Relaxed structures from a DFT study of interstitial H in amorphous Ga-Zn oxide (Ga:Zn = 1:2)

They can include metastable forms and reference structures, such as a clean host or a free molecule. Learned potentials proposed many of the starting structures, and made any amorphous part.

A periodic cell (Ga24HO84Zn48, charge -1), relaxed in HSE06:
157
Lattice="12.6149 0 0 0 12.6149 0 0 0 12.6149" pbc="T T T"
Zn 5.796 1.384 0.067
Ga 1.27 7.236 0.103
O 9.068 11.344 0.077
Zn 4.142 5.748 0.24
O 11.58 0.416 0.349
O 4.572 12.541 0.606
Zn 11.982 2.383 0.839
O 1.031 3.402 0.882
O 1.534 12.411 0.908
Zn 6.672 4.007 0.977
O 8.621 4.455 1.047
Zn 10.596 6.792 1.019
O 12.363 7.668 1.02
O 4.432 9.361 1.091
Zn 5.656 10.791 1.054
O 9.337 8.278 1.157
O 2.563 6.711 1.289
O 5.588 5.474 1.39
O 8.946 0.928 1.476
Ga 3.114 0.057 1.716
Ga 8.505 11.77 1.842
Zn 12.556 12.559 1.932
O 6.347 2.269 2.09
Zn 3.389 8.398 2.279
O 3.245 1.842 2.424
O 6.804 11.474 2.407
Ga 1.645 2.802 2.511
O 0.007 1.896 2.684
Ga 0.143 8.226 2.718
Zn 8.791 5.114 2.842
Ga 9.528 8.759 2.912
O 1.678 9.123 2.919
O 9.448 10.641 2.895
Zn 8.183 1.989 2.962
O 10.284 6.347 3.027
Zn 2.206 6.011 3.117
Ga 4.923 2.196 3.24
Zn 5.25 5.634 3.22
O 2.985 11.645 3.183
O 11.293 8.929 3.511
O 1.746 4.239 3.645
O 3.845 6.976 3.62
O 12.493 11.908 3.722
O 7.179 5.741 3.914
O 0.498 6.782 3.873
Zn 1.468 10.725 3.944
O 4.749 3.856 4.018
Zn 10.984 10.814 4.004
O 8.932 3.536 4.08
Zn 6.889 12.124 4.224
O 8.426 0.644 4.319
O 5.245 0.735 4.439
Zn 12.332 1.086 4.457
Ga 11.423 6.198 4.475
O 8.536 8.455 4.462
Zn 3.848 11.977 4.803
Ga 7.271 7.252 4.937
O 11.617 4.376 4.962
Ga 0.827 3.949 5.215
Zn 3.741 8.089 5.189
O 1.087 2.138 5.273
Ga 10.204 3.233 5.399
Zn 7.664 4.457 5.507
O 3.781 10.059 5.496
O 5.743 8.035 5.568
Zn 0.692 7.945 5.703
O 10.947 1.572 5.769
Ga 4.726 3.839 5.849
O 0.66 9.933 5.775
Zn 9.412 0.204 5.867
Zn 8.707 9.806 5.909
O 7.157 11.031 5.851
O 10.324 10.99 5.854
O 11.546 7.161 6.03
Zn 5.611 9.919 6.11
O 6.423 3.098 6.177
O 2.643 12.438 6.247
Zn 5.325 1.268 6.317
O 2.378 7.446 6.412
O 3.763 2.447 6.455
O 7.436 6.241 6.546
Ga 2.208 1.53 6.614
O 4.344 5.433 6.561
O 1.329 4.704 6.764
Ga 11.856 10.528 6.829
Zn 2.309 10.629 6.822
O 9.175 3.749 6.864
Zn 5.594 6.773 7.172
Ga 2.681 5.865 7.252
Zn 7.798 2.396 7.426
O 8.486 0.516 7.585
Zn 11.957 1.406 7.565
O 12.523 12.055 7.627
O 8.637 9 7.705
O 5.554 0.278 7.862
Zn 8.444 7.039 7.937
Zn 11.476 7.242 7.931
Zn 7.034 11.67 7.851
O 1.17 1.994 8.05
O 5.697 10.027 8.059
O 11.332 9.377 8.182
O 2.49 9.774 8.487
O 4.68 7.559 8.637
Zn 1.043 3.958 8.69
Zn 9.986 4.233 8.686
O 9.969 6.296 8.748
O 10.558 2.014 8.802
Ga 4.208 9.329 8.863
O 2.59 5.334 9.031
Zn 7.022 9.111 9.109
Ga 9.631 9.944 9.057
Ga 9.39 0.667 9.226
O 7.032 2.311 9.167
O 10.332 11.663 9.246
Ga 5.482 1.302 9.372
O 11.817 4.29 9.351
Ga 12.139 11.856 9.428
O 0.104 7.223 9.453
O 7.915 10.792 9.533
O 3.925 2.197 9.559
O 5.778 4.816 9.726
Zn 2.122 1.422 9.824
O 7.473 7.41 9.84
Zn 4.012 4.077 10.022
Zn 12.154 8.885 10.119
Zn 5.665 6.664 10.158
Zn 2.297 6.834 10.235
O 12.545 0.738 10.335
Zn 2.093 10.329 10.327
Zn 11.799 2.554 10.388
Ga 7.025 3.671 10.385
O 8.743 4.335 10.435
Zn 11.995 5.774 10.543
Zn 9.281 6.941 10.519
O 1.214 3.036 10.571
O 10.06 8.885 10.62
O 4.192 10.013 10.614
O 0.158 10.607 10.61
O 2.474 12.293 10.67
O 5.854 0.285 10.886
O 8.81 0.737 10.957
Zn 7.502 11.748 11.204
O 4.166 6.941 11.319
Zn 4.247 11.896 11.278
O 1.886 8.427 11.447
O 1.016 5.736 11.66
Zn 0.786 12.455 11.809
O 3.55 4.16 11.935
O 10.426 5.956 11.871
O 6.538 2.972 11.995
Ga 1.771 4.036 11.966
Zn 3.937 8.703 12.019
O 10.688 2.82 12.11
Ga 9.547 4.268 12.099
H 6.573 10.657 12.226
Zn 9.53 9.546 12.359
Ga 9.826 0.63 12.472

A periodic cell (Ga24HO84Zn48, charge -1), relaxed in r2SCAN:
157
Lattice="12.6149 0 0 0 12.6149 0 0 0 12.6149" pbc="T T T"
Zn 5.852 1.31 0.106
Zn 4.186 5.673 0.236
O 8.024 11.102 0.276
O 11.502 0.457 0.377
H 7.189 10.658 0.495
O 4.565 12.527 0.601
Zn 12.105 2.382 0.782
O 1.04 3.502 0.903
Zn 6.679 3.973 0.943
O 12.436 7.703 0.923
O 1.464 12.532 0.903
O 8.635 4.365 1.046
Zn 10.66 6.84 0.964
O 9.264 8.17 1.144
O 4.533 9.327 1.1
O 2.596 6.673 1.21
O 8.782 1.002 1.317
O 5.599 5.407 1.419
Ga 3.061 0.206 1.629
Zn 5.04 10.937 1.895
Zn 12.47 12.573 1.945
O 6.319 2.252 2.1
Ga 8.381 11.969 2.11
Zn 3.412 8.303 2.187
O 3.216 1.893 2.46
Ga 1.612 2.862 2.546
Ga 0.18 8.264 2.643
O 9.628 10.766 2.644
O 6.673 11.479 2.633
O 0.002 1.919 2.693
Zn 8.821 5.142 2.806
Ga 9.528 8.89 2.778
O 1.731 9.173 2.76
Zn 8.194 2.112 2.895
O 10.389 6.253 2.935
O 3.321 11.587 2.979
Zn 2.185 6.006 3.051
Zn 5.278 5.644 3.25
Ga 4.909 2.265 3.268
O 11.3 8.943 3.411
O 3.825 6.941 3.569
O 1.751 4.275 3.682
O 0.094 11.891 3.714
O 0.539 6.843 3.831
O 7.228 5.752 3.876
Zn 11.117 10.836 3.889
O 8.524 0.488 3.987
Zn 1.692 10.652 3.954
O 8.935 3.527 4.068
O 4.732 3.898 4.064
O 8.506 8.573 4.306
Ga 11.46 6.214 4.422
Zn 6.791 12.288 4.379
O 5.196 0.855 4.528
Zn 12.418 1.061 4.471
Ga 7.295 7.322 4.84
Zn 3.808 12.071 4.769
O 11.652 4.395 4.979
Zn 3.689 8.056 5.129
O 1.128 2.169 5.301
Ga 0.855 3.99 5.271
O 3.635 10.079 5.323
Ga 10.235 3.251 5.377
O 5.697 8.066 5.372
Zn 7.688 4.548 5.551
Zn 9.411 0.206 5.723
O 10.957 1.56 5.7
Zn 0.694 7.935 5.734
O 10.379 11.039 5.697
O 0.705 9.928 5.76
Zn 8.727 9.877 5.781
O 7.13 11.065 5.811
Ga 4.757 3.876 5.902
Zn 5.533 9.953 5.892
O 11.543 7.183 5.978
O 6.458 3.118 6.184
O 2.63 12.459 6.217
Zn 5.337 1.288 6.449
O 2.389 7.472 6.428
O 4.401 5.505 6.542
O 7.419 6.355 6.478
O 3.802 2.497 6.598
Ga 2.241 1.561 6.658
O 9.189 3.767 6.841
O 1.392 4.739 6.807
Ga 11.848 10.527 6.762
Zn 2.318 10.625 6.845
Zn 5.59 6.975 7.108
Ga 2.767 5.914 7.319
O 8.497 0.531 7.432
Zn 7.823 2.392 7.407
Zn 11.98 1.368 7.504
O 8.713 9.098 7.511
O 12.533 12.04 7.606
O 5.71 9.765 7.784
Zn 6.915 11.361 7.849
O 5.549 0.141 7.887
Zn 8.297 7.272 7.932
Zn 11.386 7.324 7.887
O 1.176 1.975 8.088
O 11.342 9.412 8.134
O 2.636 9.865 8.546
Zn 10.001 4.342 8.621
O 9.864 6.338 8.639
O 4.43 7.403 8.61
Zn 1.063 3.952 8.694
O 10.608 1.984 8.761
Ga 4.338 9.264 8.807
Ga 9.488 9.918 8.977
Ga 9.381 0.664 9.09
O 2.638 5.229 9.064
O 7.086 2.157 9.18
O 10.259 11.635 9.15
O 11.82 4.291 9.347
Ga 5.507 1.158 9.406
O 0.027 7.293 9.421
Ga 12.066 11.797 9.393
O 7.794 10.75 9.516
O 3.918 2.006 9.654
O 5.766 4.653 9.676
O 7.391 7.412 9.733
Zn 2.083 1.285 9.888
Zn 4.012 3.915 10.012
Zn 5.692 6.527 9.997
Zn 11.905 8.876 10.135
Zn 2.622 6.793 10.221
O 12.605 0.661 10.319
Zn 11.844 2.512 10.296
Zn 1.966 10.167 10.315
Ga 7.054 3.571 10.361
O 8.75 4.301 10.402
Zn 9.233 6.936 10.429
Zn 12.042 5.821 10.488
O 9.934 8.869 10.525
Zn 6.851 9.217 10.471
O 1.211 2.973 10.612
O 4.855 9.852 10.559
O 0.068 10.569 10.637
O 2.52 12.056 10.746
O 5.902 0.166 10.944
O 8.962 0.693 10.92
Zn 7.637 11.888 11.078
O 4.335 6.868 11.333
Zn 4.311 11.712 11.296
O 2.146 8.454 11.387
O 1.106 5.773 11.561
O 10.452 5.968 11.822
Zn 0.746 12.284 11.801
Ga 1.79 4.059 11.944
O 3.581 4.09 11.929
O 6.618 2.873 11.997
Zn 4.2 8.664 11.987
O 10.681 2.831 12.102
Ga 9.543 4.339 12.071
Zn 8.579 9.039 12.201
Ga 9.853 1.102 12.447
Ga 1.345 7.28 12.613

A periodic cell (Ga24HO84Zn48, charge -1), relaxed in HSE06:
157
Lattice="12.6149 0 0 0 12.6149 0 0 0 12.6149" pbc="T T T"
Ga 1.292 7.298 0.01
Zn 5.817 1.349 0.116
O 8.397 11.111 0.061
Zn 4.154 5.696 0.249
Zn 7.548 8.508 0.158
O 11.463 0.486 0.381
O 4.54 12.537 0.586
Zn 12.076 2.408 0.799
O 1.032 3.499 0.901
O 12.364 7.72 0.916
O 1.456 12.546 0.883
Zn 6.674 3.998 0.958
O 8.619 4.429 1.031
Zn 10.557 6.902 0.965
O 4.547 9.275 1.128
O 2.539 6.692 1.22
O 8.749 0.966 1.312
O 8.993 8.034 1.322
O 5.595 5.454 1.41
Ga 3.047 0.196 1.631
Zn 5.077 10.932 1.785
Ga 8.382 11.835 1.834
Zn 12.468 12.597 1.917
O 6.311 2.271 2.102
Zn 3.356 8.317 2.201
O 3.212 1.881 2.46
Ga 1.617 2.862 2.534
O 6.712 11.519 2.487
Ga 0.128 8.26 2.634
O 0.007 1.926 2.69
O 1.667 9.184 2.73
O 9.531 10.717 2.667
Zn 8.824 5.149 2.818
Zn 8.182 2.05 2.933
Ga 9.464 8.841 2.867
O 10.389 6.264 2.963
O 3.289 11.566 2.958
Zn 2.163 6.011 3.062
Ga 4.911 2.237 3.276
Zn 5.268 5.636 3.25
O 11.254 8.956 3.391
O 3.809 6.94 3.566
O 1.739 4.268 3.677
O 0.024 11.894 3.682
O 0.52 6.858 3.82
O 7.216 5.749 3.907
Zn 1.632 10.674 3.911
Zn 11.043 10.854 3.87
O 8.532 0.594 4.147
O 8.948 3.542 4.062
O 4.734 3.874 4.064
Zn 6.887 12.242 4.277
Ga 11.466 6.201 4.436
O 8.49 8.55 4.407
O 5.227 0.796 4.486
Zn 12.404 1.067 4.458
Zn 3.828 12.028 4.739
Ga 7.287 7.289 4.904
O 11.655 4.387 4.983
Zn 3.698 8.04 5.139
O 1.133 2.149 5.293
Ga 0.851 3.963 5.263
O 3.674 10.059 5.315
Ga 10.229 3.249 5.375
O 5.689 8.021 5.42
Zn 7.694 4.523 5.553
O 10.982 1.583 5.717
Zn 0.697 7.947 5.726
O 0.715 9.939 5.735
O 10.382 11.052 5.701
Zn 9.43 0.234 5.8
Zn 8.719 9.91 5.825
O 7.111 11.069 5.784
Ga 4.76 3.84 5.901
Zn 5.557 9.917 5.912
O 11.564 7.167 5.985
O 6.461 3.099 6.177
O 2.629 12.435 6.175
Zn 5.366 1.241 6.4
O 2.385 7.442 6.42
O 7.423 6.328 6.53
Ga 2.255 1.532 6.634
O 3.822 2.44 6.558
O 4.381 5.452 6.562
Ga 11.864 10.542 6.742
O 9.193 3.757 6.848
O 1.386 4.706 6.798
Zn 2.354 10.601 6.816
Zn 5.578 6.9 7.131
Ga 2.743 5.884 7.306
Zn 7.818 2.393 7.424
O 8.493 0.525 7.5
Zn 12.015 1.381 7.498
O 8.71 9.124 7.546
O 12.517 12.049 7.606
O 5.707 9.81 7.802
O 5.567 0.167 7.9
Zn 11.386 7.358 7.894
Zn 6.91 11.364 7.88
Zn 8.301 7.29 7.964
O 1.214 1.968 8.075
O 11.37 9.432 8.1
O 2.655 9.852 8.529
Zn 9.986 4.387 8.632
O 4.471 7.419 8.621
Zn 1.052 3.952 8.695
O 9.876 6.372 8.663
O 10.649 1.985 8.75
Ga 4.355 9.267 8.815
Ga 9.487 9.924 9.011
Ga 9.43 0.686 9.103
O 2.616 5.25 9.061
O 7.04 2.216 9.174
O 10.252 11.638 9.195
Ga 5.501 1.193 9.403
O 11.81 4.304 9.354
O 0.053 7.306 9.423
Ga 12.064 11.804 9.389
O 7.77 10.702 9.588
O 3.922 2.035 9.676
O 5.758 4.694 9.716
O 7.402 7.43 9.763
Zn 2.089 1.304 9.877
Zn 4.009 3.947 10.04
Zn 5.687 6.562 10.039
Zn 11.908 8.896 10.114
Zn 2.555 6.803 10.233
O 12.6 0.665 10.32
Zn 11.84 2.522 10.3
Zn 1.977 10.168 10.287
Ga 7.042 3.598 10.374
O 8.748 4.282 10.402
Zn 12.018 5.847 10.476
Zn 9.267 7.066 10.457
O 9.984 8.893 10.477
Zn 6.851 9.203 10.532
O 1.201 2.986 10.609
O 4.815 9.87 10.57
O 0.091 10.584 10.617
O 2.526 12.068 10.718
O 5.907 0.197 10.95
O 8.949 0.793 10.894
Zn 7.646 11.956 11.039
O 4.28 6.873 11.332
Zn 4.316 11.735 11.267
O 2.109 8.471 11.416
O 1.068 5.785 11.578
O 10.418 6.011 11.827
Zn 0.771 12.276 11.774
Ga 1.76 4.075 11.944
O 3.545 4.113 11.949
O 6.581 2.909 12.004
Zn 4.184 8.666 11.993
O 10.658 2.864 12.128
Ga 9.529 4.374 12.063
Ga 9.828 1.131 12.444
H 9.153 10.56 12.444

A periodic cell (Ga24HO84Zn48, charge -1), relaxed in r2SCAN:
157
Lattice="12.6149 0 0 0 12.6149 0 0 0 12.6149" pbc="T T T"
Zn 4.372 6.118 0.005
Ga 1.269 7.226 0.005
Zn 5.846 1.313 0.1
O 8.92 11.354 0.099
O 11.549 0.383 0.323
H 6.775 9.783 0.32
O 4.561 12.53 0.636
Zn 12.023 2.372 0.773
O 1.156 3.276 0.79
Zn 6.596 3.981 0.95
O 8.554 4.374 1.049
Zn 10.592 6.887 0.97
O 12.383 7.705 0.97
O 1.479 12.35 0.963
O 4.686 9.266 1.147
O 2.603 6.753 1.167
O 9.253 8.277 1.179
O 5.456 5.382 1.379
O 8.928 0.919 1.514
Ga 3.055 0.14 1.682
Zn 5.078 10.93 1.874
Ga 8.436 11.767 1.885
Zn 12.455 12.546 1.931
O 6.33 2.227 2.09
Zn 3.392 8.365 2.135
O 3.218 1.821 2.503
Ga 1.626 2.811 2.501
O 6.742 11.516 2.522
O 12.592 1.904 2.647
Ga 0.163 8.279 2.665
Zn 8.754 5.148 2.798
O 1.723 9.169 2.834
Ga 9.501 8.768 2.918
Zn 8.187 2.021 2.967
Zn 2.203 6.034 2.995
O 10.263 6.369 2.978
O 9.404 10.673 2.963
O 3.331 11.499 3.013
Zn 5.206 5.617 3.209
Ga 4.932 2.184 3.276
O 11.295 8.962 3.461
O 1.71 4.29 3.57
O 3.823 6.981 3.574
O 12.604 11.889 3.722
O 0.507 6.818 3.816
O 7.14 5.742 3.889
Zn 1.61 10.718 3.939
O 4.727 3.841 4.047
Zn 11.028 10.838 3.975
O 8.923 3.566 4.062
Zn 6.93 12.172 4.342
O 8.429 0.725 4.395
Zn 12.369 1.079 4.441
Ga 11.418 6.21 4.407
O 5.247 0.743 4.502
O 8.503 8.44 4.473
Zn 3.889 11.959 4.798
O 11.609 4.382 4.911
Ga 7.224 7.233 4.961
O 1.153 2.161 5.175
Ga 0.818 3.968 5.154
Zn 3.748 8.069 5.152
Ga 10.206 3.224 5.372
Zn 7.652 4.434 5.483
O 3.769 10.056 5.477
Zn 0.692 7.935 5.665
O 5.704 7.998 5.658
O 10.996 1.572 5.754
O 0.698 9.916 5.757
O 10.343 10.991 5.832
Zn 9.46 0.206 5.895
Ga 4.729 3.813 5.88
Zn 8.718 9.79 5.907
O 7.141 11.005 5.9
O 11.533 7.176 5.966
O 2.535 12.395 6.097
O 6.429 3.068 6.19
Zn 5.586 9.887 6.17
Zn 5.362 1.255 6.395
O 2.379 7.46 6.398
O 3.78 2.416 6.537
O 7.392 6.176 6.544
Ga 2.206 1.508 6.56
O 4.359 5.419 6.583
O 1.323 4.683 6.719
Ga 11.884 10.512 6.805
O 9.177 3.709 6.852
Zn 2.329 10.605 6.866
Ga 2.671 5.852 7.189
Zn 5.595 6.728 7.328
Zn 7.808 2.375 7.446
O 8.493 0.501 7.598
Zn 11.978 1.38 7.564
O 12.555 12.033 7.622
O 8.649 8.948 7.677
O 5.512 0.214 7.924
Zn 8.391 6.979 7.936
Zn 11.355 7.263 7.853
Zn 7.03 11.644 7.865
O 1.194 1.955 8.021
O 5.668 9.956 8.113
O 11.339 9.364 8.158
O 2.518 9.778 8.545
Zn 1.044 3.91 8.65
Zn 9.979 4.178 8.668
O 9.94 6.234 8.723
O 10.591 1.978 8.803
O 4.651 7.458 8.818
O 2.526 5.354 8.979
Ga 4.208 9.248 8.979
Ga 9.64 9.922 9.021
Zn 7.033 9.071 9.14
Ga 9.421 0.634 9.233
O 6.973 2.304 9.166
O 11.821 4.247 9.31
O 10.372 11.64 9.275
O 12.537 7.193 9.413
Ga 12.19 11.829 9.431
Ga 5.485 1.226 9.46
O 7.933 10.784 9.463
O 3.952 2.17 9.701
O 5.769 4.901 9.744
O 7.461 7.34 9.78
Zn 2.139 1.366 9.878
Zn 4.006 4.103 9.948
Zn 1.82 6.843 9.931
Zn 12.075 8.873 10.191
O 0.025 0.727 10.331
Zn 11.844 2.537 10.385
Ga 6.979 3.681 10.376
O 8.727 4.275 10.427
Zn 5.635 6.699 10.44
O 1.288 3.052 10.534
Zn 11.832 5.713 10.528
Zn 9.235 6.928 10.494
Zn 2.13 10.168 10.472
O 9.994 8.871 10.603
O 0.172 10.581 10.643
O 2.518 12.203 10.731
O 4.228 9.858 10.764
O 5.901 0.137 10.95
O 8.815 0.745 10.954
O 1.773 8.286 11.21
Zn 7.544 11.666 11.168
Zn 4.275 11.743 11.363
O 0.82 5.698 11.667
O 3.52 4.604 11.764
Zn 0.803 12.365 11.819
Ga 1.799 4.122 11.916
O 10.332 5.973 11.873
O 6.46 2.93 11.97
Zn 5.066 8.534 12.009
O 6.971 9.662 11.993
O 10.754 2.884 12.08
Ga 9.513 4.248 12.108
Zn 9.017 9.42 12.249
Ga 9.775 0.543 12.494

A periodic cell (Ga24HO84Zn48, charge -1), relaxed in HSE06:
157
Lattice="12.6149 0 0 0 12.6149 0 0 0 12.6149" pbc="T T T"
Zn 4.365 6.089 0.021
Ga 1.27 7.224 0.001
Zn 5.836 1.319 0.105
O 8.909 11.34 0.12
O 11.532 0.4 0.324
H 6.749 9.768 0.296
O 4.55 12.53 0.642
Zn 12.011 2.389 0.779
O 1.161 3.271 0.785
Zn 6.614 3.974 0.953
O 8.567 4.378 1.05
Zn 10.595 6.887 0.975
O 12.385 7.706 0.961
O 1.478 12.366 0.956
O 2.59 6.752 1.171
O 9.247 8.269 1.191
O 4.699 9.265 1.161
O 5.471 5.372 1.383
O 8.921 0.901 1.519
Ga 3.049 0.151 1.68
Zn 5.067 10.939 1.877
Ga 8.426 11.758 1.905
Zn 12.46 12.568 1.921
O 6.326 2.22 2.1
Zn 3.392 8.356 2.127
O 3.216 1.825 2.501
Ga 1.627 2.817 2.491
O 6.738 11.501 2.533
O 12.595 1.913 2.646
Ga 0.159 8.273 2.653
Zn 8.767 5.138 2.807
O 1.712 9.166 2.819
Ga 9.497 8.773 2.919
Zn 8.19 2.009 2.975
Zn 2.202 6.036 3.002
O 10.282 6.347 2.98
O 9.409 10.667 2.963
O 3.31 11.514 3.011
Zn 5.218 5.615 3.208
Ga 4.929 2.182 3.28
O 11.293 8.952 3.448
O 1.705 4.286 3.566
O 3.827 6.979 3.568
O 12.586 11.892 3.707
O 0.506 6.823 3.809
O 7.149 5.74 3.898
Zn 1.589 10.721 3.905
Zn 11.031 10.818 3.985
O 8.928 3.558 4.071
O 4.732 3.834 4.05
Zn 6.922 12.174 4.349
O 8.431 0.709 4.393
Zn 12.368 1.083 4.435
Ga 11.43 6.206 4.408
O 5.239 0.744 4.508
O 8.506 8.434 4.472
Zn 3.874 11.961 4.794
O 11.614 4.38 4.915
Ga 7.231 7.229 4.962
Ga 0.82 3.958 5.149
Zn 3.757 8.065 5.15
O 1.151 2.155 5.177
Ga 10.211 3.228 5.378
Zn 7.658 4.433 5.495
O 3.782 10.058 5.469
O 5.712 7.993 5.65
Zn 0.695 7.941 5.656
O 10.995 1.576 5.751
O 0.689 9.922 5.757
O 10.349 10.989 5.835
Zn 9.463 0.208 5.899
Ga 4.731 3.813 5.879
Zn 8.718 9.791 5.905
O 7.14 11.001 5.901
O 11.549 7.16 5.97
O 2.549 12.403 6.115
O 6.425 3.072 6.201
Zn 5.59 9.874 6.179
Zn 5.342 1.266 6.402
O 2.38 7.448 6.383
O 3.77 2.427 6.53
O 7.399 6.184 6.544
Ga 2.204 1.512 6.559
O 4.353 5.413 6.58
O 1.331 4.675 6.704
Ga 11.883 10.514 6.814
O 9.182 3.706 6.855
Zn 2.336 10.598 6.851
Ga 2.667 5.846 7.179
Zn 5.588 6.723 7.312
Zn 7.808 2.378 7.457
O 8.503 0.507 7.604
Zn 11.977 1.378 7.569
O 12.547 12.03 7.63
O 8.653 8.959 7.679
O 5.53 0.232 7.929
Zn 8.391 6.993 7.937
Zn 11.358 7.265 7.858
Zn 7.034 11.649 7.857
O 1.194 1.956 8.015
O 5.669 9.964 8.117
O 11.335 9.367 8.159
O 2.531 9.777 8.535
Zn 1.044 3.913 8.645
Zn 9.98 4.189 8.674
O 9.938 6.24 8.718
O 10.592 1.971 8.81
O 4.667 7.472 8.807
O 2.519 5.364 8.967
Ga 4.213 9.251 8.978
Ga 9.639 9.926 9.022
Zn 7.037 9.085 9.144
Ga 9.427 0.629 9.24
O 6.983 2.304 9.18
O 11.824 4.252 9.3
O 10.376 11.637 9.274
O 12.526 7.202 9.43
Ga 12.189 11.832 9.436
Ga 5.497 1.23 9.467
O 7.94 10.795 9.457
O 3.961 2.163 9.697
O 5.771 4.888 9.75
O 7.464 7.349 9.768
Zn 2.143 1.369 9.872
Zn 1.806 6.844 9.931
Zn 4.008 4.096 9.957
Zn 12.05 8.881 10.199
O 0.025 0.724 10.331
Zn 11.846 2.54 10.384
Ga 6.983 3.68 10.385
O 8.724 4.279 10.436
Zn 5.64 6.694 10.419
O 1.29 3.053 10.527
Zn 11.833 5.707 10.534
Zn 9.236 6.935 10.485
Zn 2.13 10.162 10.456
O 9.984 8.882 10.605
O 0.174 10.582 10.638
O 2.515 12.203 10.726
O 4.227 9.867 10.756
O 5.898 0.142 10.959
O 8.831 0.724 10.963
O 1.784 8.282 11.218
Zn 7.536 11.659 11.163
Zn 4.268 11.751 11.358
O 0.824 5.697 11.668
O 3.509 4.59 11.766
Zn 0.809 12.354 11.81
Ga 1.79 4.118 11.912
O 10.326 5.99 11.869
O 6.453 2.933 11.971
Zn 5.04 8.54 12.01
O 6.973 9.665 11.978
O 10.794 2.952 12.071
Ga 9.52 4.266 12.108
Zn 9.005 9.41 12.263
Ga 9.762 0.491 12.509

A periodic cell (Ga24O84Zn48), relaxed in r2SCAN:
156
Lattice="12.6149 0 0 0 12.6149 0 0 0 12.6149" pbc="T T T"
O 8.874 11.364 0.087
Zn 5.867 1.242 0.167
O 11.545 0.376 0.307
Zn 4.047 5.592 0.468
O 4.559 12.473 0.644
Zn 11.983 2.368 0.786
O 1.156 3.219 0.768
Zn 10.608 6.916 0.932
O 12.403 7.734 0.943
Zn 6.685 3.942 0.985
O 8.604 4.397 1.032
O 1.487 12.332 0.957
O 9.258 8.295 1.131
O 2.563 6.69 1.203
O 4.788 9.221 1.324
O 5.603 5.445 1.39
O 8.921 0.941 1.484
Ga 3.055 0.134 1.685
Ga 8.412 11.791 1.871
Zn 12.459 12.547 1.918
Zn 5.076 10.942 2.02
O 6.339 2.243 2.119
Zn 3.374 8.329 2.123
O 3.228 1.828 2.48
Ga 1.614 2.791 2.493
O 6.733 11.611 2.543
O 12.574 1.901 2.639
Ga 0.174 8.304 2.64
Zn 8.814 5.159 2.787
O 1.75 9.173 2.811
O 10.302 6.393 2.945
Ga 9.522 8.81 2.857
O 9.409 10.706 2.93
Zn 8.224 2.039 2.959
O 3.338 11.512 3.041
Zn 2.191 6.049 3.109
Ga 4.929 2.198 3.287
Zn 5.279 5.645 3.254
O 11.311 9.005 3.413
O 1.691 4.283 3.542
O 3.842 6.965 3.567
O 0.019 11.898 3.708
O 0.514 6.855 3.808
O 7.188 5.762 3.876
Zn 1.619 10.716 3.946
Zn 11.036 10.876 3.928
O 8.939 3.591 4.048
O 4.72 3.873 4.028
O 8.47 0.756 4.381
Zn 12.387 1.077 4.436
Ga 11.431 6.23 4.393
O 8.549 8.481 4.419
Zn 6.946 12.245 4.359
O 5.242 0.777 4.515
Zn 3.911 11.973 4.828
O 11.618 4.403 4.897
Ga 7.283 7.282 4.906
O 1.193 2.16 5.131
Ga 0.816 3.959 5.137
Zn 3.744 8.144 5.095
Ga 10.217 3.245 5.356
Zn 7.679 4.485 5.499
O 5.727 8.061 5.53
O 3.813 10.082 5.519
O 11.03 1.607 5.74
Zn 0.711 7.952 5.664
O 0.757 9.931 5.732
Zn 8.761 9.851 5.832
O 10.401 11.039 5.794
Zn 9.513 0.239 5.867
Ga 4.747 3.838 5.866
O 11.551 7.2 5.946
O 7.153 11.026 5.862
O 2.568 12.412 6.122
O 6.444 3.104 6.182
Zn 5.627 9.904 6.228
Zn 5.365 1.292 6.407
O 2.413 7.464 6.357
Ga 2.224 1.527 6.542
O 3.789 2.459 6.548
O 7.403 6.265 6.519
O 4.385 5.443 6.576
O 1.335 4.703 6.683
O 9.178 3.746 6.829
Ga 11.932 10.538 6.765
Zn 2.354 10.631 6.899
Zn 5.555 6.885 7.131
Ga 2.688 5.86 7.167
Zn 7.827 2.395 7.429
O 8.533 0.552 7.537
Zn 11.981 1.373 7.55
O 8.735 9.038 7.583
O 0.023 12.038 7.595
Zn 8.456 7.149 7.842
Zn 11.387 7.289 7.831
Zn 7.083 11.679 7.776
O 5.5 0.166 7.877
O 1.188 1.975 7.981
O 11.406 9.384 8.117
O 5.757 9.857 8.172
Zn 1.009 3.925 8.585
Zn 9.967 4.224 8.63
O 2.561 9.752 8.557
O 9.94 6.275 8.673
O 10.598 1.979 8.78
O 4.605 7.41 8.763
Ga 9.668 9.981 8.926
O 2.53 5.338 8.954
Ga 4.248 9.236 8.989
O 6.971 2.227 9.145
Ga 9.439 0.607 9.194
O 10.459 11.662 9.219
O 11.804 4.273 9.261
O 8.04 10.981 9.324
Ga 5.465 1.171 9.418
O 12.562 7.224 9.414
Ga 12.268 11.819 9.402
Zn 7.039 9.289 9.553
O 3.916 2.089 9.676
O 7.535 7.404 9.694
Zn 2.082 1.333 9.824
Zn 5.924 6.467 9.795
Zn 3.906 4.006 9.912
O 5.721 4.674 9.888
Zn 1.835 6.838 9.901
Zn 12.011 8.904 10.14
O 0.05 0.726 10.313
Zn 11.816 2.535 10.338
Ga 7.035 3.509 10.438
O 8.718 4.248 10.413
Zn 9.298 6.996 10.437
O 1.262 3.053 10.452
Zn 11.82 5.73 10.481
O 9.984 8.925 10.531
Zn 2.134 10.107 10.486
O 0.197 10.557 10.638
O 2.475 12.167 10.699
O 4.249 9.87 10.777
O 5.886 0.13 10.936
O 8.852 0.771 10.926
Zn 7.569 11.714 11.106
O 1.927 8.216 11.234
Zn 4.217 11.842 11.321
O 7.094 9.666 11.516
O 3.399 4.579 11.708
O 0.756 5.684 11.678
O 10.327 6.016 11.828
Zn 0.781 12.351 11.822
Ga 1.666 4.081 11.872
O 6.484 2.849 12.043
O 10.817 2.958 12.046
Ga 9.547 4.285 12.077
Zn 5.413 9.303 12.214
Zn 8.935 9.429 12.22
Ga 9.768 0.505 12.479
Ga 1.262 7.202 12.598
